Relaxed crystal structures

Li2Cd5SiTe8 (I-4m2), relaxed in r2SCAN+rVV10:
{"group": "I-4m2", "cell": {"a": 9.169, "c": 12.413}, "sites": [["Si", "2a", 0, 0, 0], ["Cd", "2b", 0, 0, 0.5], ["Li", "4f", 0, 0.5, -0.0099], ["Cd", "8h", 0.2325, 0.7325, 0.25], ["Te", "8i", 0.2291, 0, 0.1188], ["Te", "8i", 0.2627, 0, 0.6102]]}

KYCd2Te4 (P-3m1), relaxed in r2SCAN+rVV10:
{"group": "P-3m1", "cell": {"a": 4.526, "c": 15.78}, "sites": [["Y", "1a", 0, 0, 0], ["K", "1b", 0, 0, 0.5], ["Te", "2d", "1/3", "2/3", 0.1042], ["Cd", "2d", "1/3", "2/3", 0.2818], ["Te", "2d", "2/3", "1/3", 0.3516]]}

NaYCd2Te4 (P-3m1), relaxed in r2SCAN+rVV10:
{"group": "P-3m1", "cell": {"a": 4.486, "c": 15.194}, "sites": [["Y", "1a", 0, 0, 0], ["Na", "1b", 0, 0, 0.5], ["Te", "2d", "1/3", "2/3", 0.1095], ["Cd", "2d", "1/3", "2/3", 0.2937], ["Te", "2d", "2/3", "1/3", 0.3694]]}

KLaCd2Te4 (P-3m1), relaxed in r2SCAN+rVV10:
{"group": "P-3m1", "cell": {"a": 4.622, "c": 15.853}, "sites": [["La", "1a", 0, 0, 0], ["K", "1b", 0, 0, 0.5], ["Te", "2d", "1/3", "2/3", 0.112], ["Cd", "2d", "1/3", "2/3", 0.289], ["Te", "2d", "2/3", "1/3", 0.3544]]}

KLaTe2 (R-3m), relaxed in r2SCAN+rVV10:
{"group": "R-3m", "cell": {"a": 4.686, "c": 24.22}, "sites": [["La", "3a", 0, 0, 0], ["K", "3b", 0, 0, 0.5], ["Te", "6c", 0, 0, 0.2598]]}

LiYCd2Te4 (P3m1), relaxed in r2SCAN+rVV10:
{"group": "P3m1", "cell": {"a": 4.506, "c": 15.037}, "sites": [["Y", "1a", 0, 0, 0], ["Te", "1b", "1/3", "2/3", 0.1187], ["Li", "1c", "2/3", "1/3", 0.2035], ["Te", "1c", "2/3", "1/3", 0.3805], ["Cd", "1a", 0, 0, 0.4466], ["Te", "1a", 0, 0, 0.6375], ["Cd", "1c", "2/3", "1/3", 0.7014], ["Te", "1c", "2/3", "1/3", 0.8925]]}

NaYMg2Cd4Te8 (P-3m1), relaxed in r2SCAN:
{"group": "P-3m1", "cell": {"a": 4.564, "c": 30.316}, "sites": [["Y", "1a", 0, 0, 0], ["Na", "1b", 0, 0, 0.5], ["Te", "2d", "1/3", "2/3", 0.0543], ["Mg", "2d", "1/3", "2/3", 0.1466], ["Te", "2c", 0, 0, 0.1769], ["Cd", "2c", 0, 0, 0.2705], ["Te", "2d", "2/3", "1/3", 0.3035], ["Cd", "2d", "2/3", "1/3", 0.3966], ["Te", "2d", "1/3", "2/3", 0.4336]]}

NaYMg2Cd4Te8 (P-3m1), relaxed in r2SCAN+rVV10:
{"group": "P-3m1", "cell": {"a": 4.538, "c": 30.159}, "sites": [["Y", "1a", 0, 0, 0], ["Na", "1b", 0, 0, 0.5], ["Te", "2d", "1/3", "2/3", 0.0544], ["Cd", "2d", "1/3", "2/3", 0.1477], ["Te", "2c", 0, 0, 0.1806], ["Cd", "2c", 0, 0, 0.2738], ["Te", "2d", "2/3", "1/3", 0.3072], ["Mg", "2d", "2/3", "1/3", 0.3993], ["Te", "2d", "1/3", "2/3", 0.4338]]}

NaLuCd2Te4 (P-3m1), relaxed in r2SCAN:
{"group": "P-3m1", "cell": {"a": 4.48, "c": 15.254}, "sites": [["Lu", "1a", 0, 0, 0], ["Na", "1b", 0, 0, 0.5], ["Te", "2d", "1/3", "2/3", 0.1055], ["Cd", "2d", "1/3", "2/3", 0.2901], ["Te", "2d", "2/3", "1/3", 0.367]]}

NaLuMg2Cd4Te8 (P-3m1), relaxed in r2SCAN+rVV10:
{"group": "P-3m1", "cell": {"a": 4.52, "c": 30.085}, "sites": [["Lu", "1a", 0, 0, 0], ["Na", "1b", 0, 0, 0.5], ["Te", "2d", "1/3", "2/3", 0.0525], ["Cd", "2d", "1/3", "2/3", 0.146], ["Te", "2c", 0, 0, 0.18], ["Mg", "2c", 0, 0, 0.2726], ["Te", "2d", "2/3", "1/3", 0.3033], ["Cd", "2d", "2/3", "1/3", 0.3967], ["Te", "2d", "1/3", "2/3", 0.4345]]}

LiLuMg2Cd4Te8 (P-3m1), relaxed in r2SCAN+rVV10:
{"group": "P-3m1", "cell": {"a": 4.497, "c": 29.784}, "sites": [["Lu", "1a", 0, 0, 0], ["Li", "1b", 0, 0, 0.5], ["Te", "2d", "1/3", "2/3", 0.0534], ["Cd", "2d", "1/3", "2/3", 0.1478], ["Te", "2c", 0, 0, 0.1828], ["Mg", "2c", 0, 0, 0.2763], ["Te", "2d", "2/3", "1/3", 0.3079], ["Cd", "2d", "2/3", "1/3", 0.4022], ["Te", "2d", "1/3", "2/3", 0.4417]]}

LiLuMg2Cd4Te8 (P3m1), relaxed in r2SCAN:
{"group": "P3m1", "cell": {"a": 4.548, "c": 30.366}, "sites": [["Lu", "1a", 0, 0, 0], ["Te", "1b", "1/3", "2/3", 0.0527], ["Cd", "1b", "1/3", "2/3", 0.145], ["Te", "1c", "2/3", "1/3", 0.1794], ["Mg", "1c", "2/3", "1/3", 0.2703], ["Te", "1a", 0, 0, 0.3073], ["Li", "1b", "1/3", "2/3", 0.3577], ["Te", "1b", "1/3", "2/3", 0.4446], ["Cd", "1a", 0, 0, 0.478], ["Te", "1a", 0, 0, 0.572], ["Cd", "1c", "2/3", "1/3", 0.6045], ["Te", "1c", "2/3", "1/3", 0.6989], ["Mg", "1b", "1/3", "2/3", 0.7285], ["Te", "1b", "1/3", "2/3", 0.8218], ["Cd", "1c", "2/3", "1/3", 0.8544], ["Te", "1c", "2/3", "1/3", 0.9485]]}

LiYMg2Cd4Te8 (P-3m1), relaxed in r2SCAN+rVV10:
{"group": "P-3m1", "cell": {"a": 4.517, "c": 29.814}, "sites": [["Y", "1a", 0, 0, 0], ["Li", "1b", 0, 0, 0.5], ["Te", "2d", "1/3", "2/3", 0.0554], ["Cd", "2d", "1/3", "2/3", 0.1496], ["Te", "2d", "2/3", "1/3", 0.1838], ["Mg", "2d", "2/3", "1/3", 0.2775], ["Te", "2d", "1/3", "2/3", 0.3085], ["Cd", "2d", "1/3", "2/3", 0.4028], ["Te", "2d", "2/3", "1/3", 0.4418]]}

LiYMg2Cd4Te8 (P-3m1), relaxed in HSEsol:
{"group": "P-3m1", "cell": {"a": 4.496, "c": 29.587}, "sites": [["Y", "1a", 0, 0, 0], ["Li", "1b", 0, 0, 0.5], ["Te", "2d", "1/3", "2/3", 0.0551], ["Cd", "2d", "1/3", "2/3", 0.1496], ["Te", "2d", "2/3", "1/3", 0.183], ["Cd", "2d", "2/3", "1/3", 0.2776], ["Te", "2d", "1/3", "2/3", 0.3116], ["Mg", "2d", "1/3", "2/3", 0.4054], ["Te", "2d", "2/3", "1/3", 0.4415]]}

KCd4ScTe6 (P-3m1), relaxed in r2SCAN:
{"group": "P-3m1", "cell": {"a": 4.53, "c": 23.35}, "sites": [["Sc", "1a", 0, 0, 0], ["K", "1b", 0, 0, 0.5], ["Te", "2d", "1/3", "2/3", 0.0636], ["Cd", "2d", "1/3", "2/3", 0.1849], ["Te", "2d", "2/3", "1/3", 0.2286], ["Cd", "2d", "2/3", "1/3", 0.3495], ["Te", "2d", "1/3", "2/3", 0.3977]]}

KCd6ScTe8 (P-3m1), relaxed in r2SCAN+rVV10:
{"group": "P-3m1", "cell": {"a": 4.527, "c": 30.741}, "sites": [["Sc", "1a", 0, 0, 0], ["K", "1b", 0, 0, 0.5], ["Te", "2d", "1/3", "2/3", 0.048], ["Cd", "2d", "1/3", "2/3", 0.1396], ["Te", "2d", "2/3", "1/3", 0.1722], ["Cd", "2d", "2/3", "1/3", 0.2639], ["Te", "2d", "1/3", "2/3", 0.2966], ["Cd", "2d", "1/3", "2/3", 0.3879], ["Te", "2d", "2/3", "1/3", 0.424]]}
